Relaxed structures: P42/mnm MgTa2O6(100) on R-3m B(10-11)

1 cell of MgTa2O6(100) on 2 of B(10-11), with [010] along [1-210]; the film is strained by +4.0% and −4.0% in the plane and −0.5% along its normal. The learned potential PET-MAD placed the film on the substrate, for up to three pairs of terminations. DFT then relaxed up to 6 Å on each side of the interface, with the rest of the substrate held and the rest of the film rigid, and the same atoms of each slab alone.

The interface (96 B, 8 Mg, 48 O and 16 Ta atoms), relaxed in r2SCAN+rVV10:
168
Lattice="4.896 0 0 0 8.805 0 0 0 48" pbc="T T F"
B 2.449 1.077 6.705
B 0.001 5.48 6.705
B 2.45 2.673 6.753
B 0.002 7.075 6.753
B 0.896 1.88 7.141
B 3.997 1.881 7.142
B 1.549 6.283 7.142
B 3.344 6.282 7.141
B 1.558 0.407 8
B 3.336 0.406 8.002
B 0.888 4.809 8.002
B 4.006 4.809 8
B 1.574 3.313 8.066
B 3.324 3.313 8.068
B 0.876 7.715 8.068
B 4.022 7.715 8.066
B 1.007 1.838 8.932
B 3.891 1.838 8.933
B 1.443 6.241 8.933
B 3.455 6.24 8.932
B 2.448 0.91 9.417
B 0 5.313 9.417
B 2.448 2.693 9.503
B 0 7.095 9.503
B 0.001 2.365 10.539
B 2.449 6.767 10.539
B 0 4.169 10.633
B 2.448 8.572 10.633
B 1.443 3.222 11.116
B 3.453 3.222 11.116
B 1.005 7.624 11.116
B 3.891 7.624 11.116
B 1.577 0.247 12.042
B 3.319 0.247 12.042
B 0.871 1.752 11.962
B 4.025 1.752 11.962
B 0.871 4.649 12.042
B 4.025 4.649 12.042
B 1.577 6.155 11.962
B 3.319 6.155 11.962
B 1.443 3.18 12.889
B 3.453 3.18 12.889
B 1.005 7.582 12.889
B 3.891 7.582 12.889
B 0 2.237 13.391
B 2.448 6.639 13.391
B 0 4.024 13.483
B 2.448 8.427 13.483
B 2.448 3.739 14.538
B 0 8.141 14.538
B 0 1.123 14.629
B 2.448 5.526 14.629
B 1.443 0.18 15.131
B 3.453 0.18 15.131
B 1.005 4.583 15.131
B 3.891 4.583 15.131
B 1.577 3.114 15.978
B 3.319 3.114 15.978
B 0.871 7.516 15.978
B 4.025 7.516 15.978
B 0.871 1.608 16.058
B 4.025 1.608 16.058
B 1.577 6.01 16.058
B 3.319 6.01 16.058
B 1.443 0.139 16.905
B 3.453 0.139 16.905
B 1.005 4.541 16.905
B 3.891 4.541 16.905
B 2.446 3.607 17.406
B 0.002 7.999 17.407
B 4.892 0.985 17.491
B 2.45 5.39 17.509
B 2.442 0.696 18.516
B 2.436 2.492 18.649
B 4.891 5.097 18.572
B 4.892 6.892 18.652
B 3.881 1.545 19.075
B 1.015 1.554 19.109
B 3.447 5.94 19.13
B 1.415 5.941 19.181
B 1.559 0.074 19.981
B 3.314 0.066 19.963
B 4.014 4.494 20.009
B 1.572 2.982 20.095
B 3.331 2.974 20.05
B 0.849 4.493 20.054
B 0.851 7.361 20.107
B 3.998 7.355 20.067
B 4.023 1.504 20.831
B 0.891 1.51 20.877
B 3.321 5.913 20.895
B 1.503 5.91 20.965
B 2.448 0.795 21.195
B 4.836 5.03 21.473
B 4.827 6.786 21.524
B 2.501 2.407 21.576
O 4.628 4.295 22.724
O 4.684 7.413 22.84
O 0.061 1.42 23.317
Ta 3.66 2.819 23.515
Mg 4.009 5.741 24.065
Ta 4.168 8.725 24.139
O 2.835 1.297 24.589
O 2.887 4.171 24.701
O 2.935 7.292 24.837
O 0.499 2.856 25.373
O 0.658 5.764 25.367
O 0.556 8.607 25.448
Ta 1.483 4.133 26.187
Mg 1.585 1.335 26.268
Ta 1.67 7.146 26.376
O 2.598 2.877 27.204
O 2.551 5.72 27.186
O 2.61 8.643 27.22
O 0.056 1.349 27.719
O 0.133 4.244 27.676
O 0.149 7.272 27.679
Ta 4.048 2.854 28.626
Mg 4.047 5.76 28.625
Ta 4.04 8.667 28.626
O 3.15 1.358 29.558
O 3.076 4.234 29.605
O 3.076 7.285 29.607
O 0.63 2.886 29.987
O 0.702 5.76 30.037
O 0.629 8.634 29.985
Mg 1.596 1.358 30.967
Ta 1.601 4.264 30.967
Ta 1.595 7.257 30.966
O 2.567 2.883 31.949
O 2.493 5.761 31.899
O 2.566 8.637 31.947
O 0.12 4.232 32.327
O 0.119 7.29 32.328
O 0.047 1.357 32.379
Ta 4.048 2.854 33.308
Mg 4.047 5.76 33.307
Ta 4.04 8.667 33.308
O 3.15 1.358 34.24
O 3.076 4.234 34.287
O 3.076 7.285 34.289
O 0.63 2.886 34.668
O 0.702 5.76 34.719
O 0.629 8.634 34.667
Mg 1.596 1.358 35.649
Ta 1.601 4.264 35.649
Ta 1.595 7.257 35.648
O 2.534 2.883 36.634
O 2.476 5.76 36.594
O 2.534 8.636 36.633
O 0.027 1.357 37.039
O 0.099 4.247 37.013
O 0.1 7.274 37.015
Ta 4.062 2.839 37.982
Mg 4.098 5.76 38.043
Ta 4.057 8.684 37.982
O 3.104 1.358 38.913
O 3.048 4.244 38.955
O 3.045 7.273 38.951
O 0.501 2.908 39.364
O 0.495 8.61 39.369
O 0.438 5.756 39.699
Ta 1.711 4.27 40.29
Ta 1.71 7.25 40.288
Mg 1.518 1.358 40.371
O 2.378 5.76 41.3
O 1.971 2.933 41.458
O 1.981 8.586 41.452

The strained slab of P42/mnm MgTa2O6(100) alone (8 Mg, 48 O and 16 Ta atoms), relaxed in r2SCAN+rVV10:
72
Lattice="4.896 0 0 0 8.805 0 0 0 32" pbc="T T F"
O 4.258 4.227 6.691
O 4.251 7.364 6.689
O 4.626 1.392 6.829
Ta 3.958 2.882 7.835
Mg 3.782 5.795 7.775
Ta 3.956 8.708 7.835
O 2.688 1.393 8.444
O 2.738 4.243 8.755
O 2.738 7.346 8.759
O 0.386 2.908 9.183
O 0.453 5.794 9.232
O 0.387 8.681 9.181
Mg 1.442 1.392 10.093
Ta 1.415 4.311 10.151
Ta 1.41 7.276 10.151
O 2.356 2.905 11.121
O 2.278 5.795 11.089
O 2.353 8.684 11.122
O 4.726 1.392 11.543
O 4.792 4.268 11.503
O 4.79 7.322 11.504
Ta 3.849 2.888 12.489
Mg 3.847 5.795 12.488
Ta 3.841 8.701 12.488
O 2.95 1.392 13.42
O 2.877 4.268 13.467
O 2.876 7.319 13.469
O 0.43 2.92 13.849
O 0.429 8.668 13.847
O 0.502 5.794 13.899
Mg 1.396 1.392 14.829
Ta 1.401 4.298 14.83
Ta 1.396 7.291 14.829
O 2.367 2.917 15.811
O 2.294 5.795 15.761
O 2.366 8.672 15.81
O 4.743 1.391 16.241
O 4.816 4.266 16.19
O 4.815 7.324 16.19
Ta 3.849 2.888 17.171
Mg 3.847 5.795 17.17
Ta 3.841 8.701 17.17
O 2.95 1.392 18.102
O 2.877 4.268 18.149
O 2.876 7.319 18.151
O 0.43 2.92 18.531
O 0.429 8.668 18.529
O 0.502 5.794 18.581
Mg 1.396 1.392 19.512
Ta 1.401 4.298 19.512
Ta 1.396 7.291 19.511
O 2.334 2.917 20.497
O 2.276 5.794 20.456
O 2.335 8.671 20.496
O 4.723 1.391 20.901
O 4.796 4.281 20.875
O 4.797 7.309 20.877
Ta 3.862 2.873 21.845
Ta 3.858 8.719 21.845
Mg 3.899 5.795 21.905
O 2.904 1.392 22.775
O 2.848 4.278 22.817
O 2.846 7.308 22.814
O 0.302 2.942 23.226
O 0.296 8.644 23.232
O 0.239 5.79 23.562
Mg 1.318 1.392 24.234
Ta 1.511 4.305 24.153
Ta 1.511 7.284 24.15
O 2.179 5.794 25.162
O 1.771 2.967 25.32
O 1.781 8.62 25.315
